Relaxed surfaces of Cd3Se2S (Cc)

Miller indices refer to the conventional cell with roughly a = 7.4 Å, b = 12.8 Å, c = 7.4 Å, beta = 109.5°. A slab's termination, or an adsorbate's site, needn't be the most stable one. Unless it was free, the lattice is the bulk crystal's, which may come from another functional.

A (010) slab with H added as an adsorbate (12 Cd, 1 H, 4 S and 8 Se atoms), relaxed in RPBE with the first 16 atoms held:
25
Lattice="7.5771 0 0 2.5241 7.1517 0 0 0 25.4576" pbc="T T F"
Se 3.758 2.745 5.806
S 8.766 6.278 5.893
Cd 4.034 0.203 6.452
Cd 1.453 3.841 6.485
Cd 9.958 7.127 7.999
Cd 4.864 3.522 8.131
Se 4.927 6.243 8.227
Se 7.448 2.67 8.27
Se 8.732 6.251 10.322
S 3.671 2.679 10.354
Cd 3.668 0.062 10.457
Cd 8.767 3.531 10.526
Cd 4.978 3.531 12.432
Cd 7.457 0.062 12.501
S 7.46 2.679 12.603
Se 4.943 6.251 12.635
Cd 3.753 0.048 14.751
Se 3.684 2.724 14.766
Cd 8.619 3.496 14.826
Se 8.776 6.246 14.813
Cd 7.541 0.37 16.735
Cd 5.3 3.511 16.706
S 4.828 6.174 16.862
Se 7.748 2.889 17.375
H 5.513 6.648 17.932

A (010) slab with H added as an adsorbate (12 Cd, 1 H, 4 S and 8 Se atoms, net moment 0.8 μB), relaxed in RPBE with the first 16 atoms held:
25
Lattice="7.5771 0 0 2.5241 7.1517 0 0 0 25.4576" pbc="T T F"
Se 3.758 2.745 5.806
S 8.766 6.278 5.893
Cd 4.034 0.203 6.452
Cd 1.453 3.841 6.485
Cd 9.958 7.127 7.999
Cd 4.864 3.522 8.131
Se 4.927 6.243 8.227
Se 7.448 2.67 8.27
Se 8.732 6.251 10.322
S 3.671 2.679 10.354
Cd 3.668 0.062 10.457
Cd 8.767 3.531 10.526
Cd 4.978 3.531 12.432
Cd 7.457 0.062 12.501
S 7.46 2.679 12.603
Se 4.943 6.251 12.635
Se 3.704 2.777 14.733
Cd 8.64 3.583 14.793
Se 8.73 6.3 14.805
Cd 3.613 0.076 14.885
Cd 0.601 0.09 16.441
Cd 5.304 3.545 16.717
Se 7.724 2.666 17.161
S 4.004 5.319 18.103
H 5.087 5.987 18.563

A (010) slab with H added as an adsorbate (12 Cd, 1 H, 4 S and 8 Se atoms), relaxed in RPBE with the first 16 atoms held:
25
Lattice="7.5771 0 0 2.5241 7.1517 0 0 0 25.4576" pbc="T T F"
Se 3.758 2.745 5.806
S 8.766 6.278 5.893
Cd 4.034 0.203 6.452
Cd 1.453 3.841 6.485
Cd 9.958 7.127 7.999
Cd 4.864 3.522 8.131
Se 4.927 6.243 8.227
Se 7.448 2.67 8.27
Se 8.732 6.251 10.322
S 3.671 2.679 10.354
Cd 3.668 0.062 10.457
Cd 8.767 3.531 10.526
Cd 4.978 3.531 12.432
Cd 7.457 0.062 12.501
S 7.46 2.679 12.603
Se 4.943 6.251 12.635
Cd 8.743 3.597 14.643
Se 3.698 2.677 14.759
Se 8.742 6.284 14.812
Cd 6.138 7.101 14.959
Cd 4.968 4.018 16.646
Cd 2.833 6.991 16.742
Se 7.336 2.573 16.92
S 5.187 6.404 17.308
H 8.15 3.181 18.007

A (010) slab with H added as an adsorbate (12 Cd, 1 H, 4 S and 8 Se atoms), relaxed in RPBE with the first 16 atoms held:
25
Lattice="7.5771 0 0 2.5241 7.1517 0 0 0 25.4576" pbc="T T F"
Se 3.758 2.745 5.806
S 8.766 6.278 5.893
Cd 4.034 0.203 6.452
Cd 1.453 3.841 6.485
Cd 9.958 7.127 7.999
Cd 4.864 3.522 8.131
Se 4.927 6.243 8.227
Se 7.448 2.67 8.27
Se 8.732 6.251 10.322
S 3.671 2.679 10.354
Cd 3.668 0.062 10.457
Cd 8.767 3.531 10.526
Cd 4.978 3.531 12.432
Cd 7.457 0.062 12.501
S 7.46 2.679 12.603
Se 4.943 6.251 12.635
Se 3.696 2.724 14.785
Cd 8.654 3.602 14.75
Se 8.78 6.319 14.814
Cd 3.646 0.012 14.919
Cd 5.573 3.751 16.467
Cd 2.854 7.143 16.747
S 5.166 6.234 17.101
H 5.385 1.067 18.225
Se 6.631 1.873 18.285

A (010) slab (12 Cd, 4 S and 8 Se atoms), relaxed in RPBE with the first 16 atoms held:
24
Lattice="7.5771 0 0 2.5241 7.1517 0 0 0 25.4576" pbc="T T F"
Se 3.758 2.745 5.806
S 8.766 6.278 5.893
Cd 4.034 0.203 6.452
Cd 1.453 3.841 6.485
Cd 9.958 7.127 7.999
Cd 4.864 3.522 8.131
Se 4.927 6.243 8.227
Se 7.448 2.67 8.27
Se 8.732 6.251 10.322
S 3.671 2.679 10.354
Cd 3.668 0.062 10.457
Cd 8.767 3.531 10.526
Cd 4.978 3.531 12.432
Cd 7.457 0.062 12.501
S 7.46 2.679 12.603
Se 4.943 6.251 12.635
Se 3.658 2.673 14.687
Se 8.715 6.246 14.73
Cd 8.651 3.526 14.826
Cd 6.169 7.129 14.959
Cd 0.246 0.209 16.503
Cd 5.24 3.847 16.469
Se 7.543 2.749 17.15
S 4.976 6.282 17.065
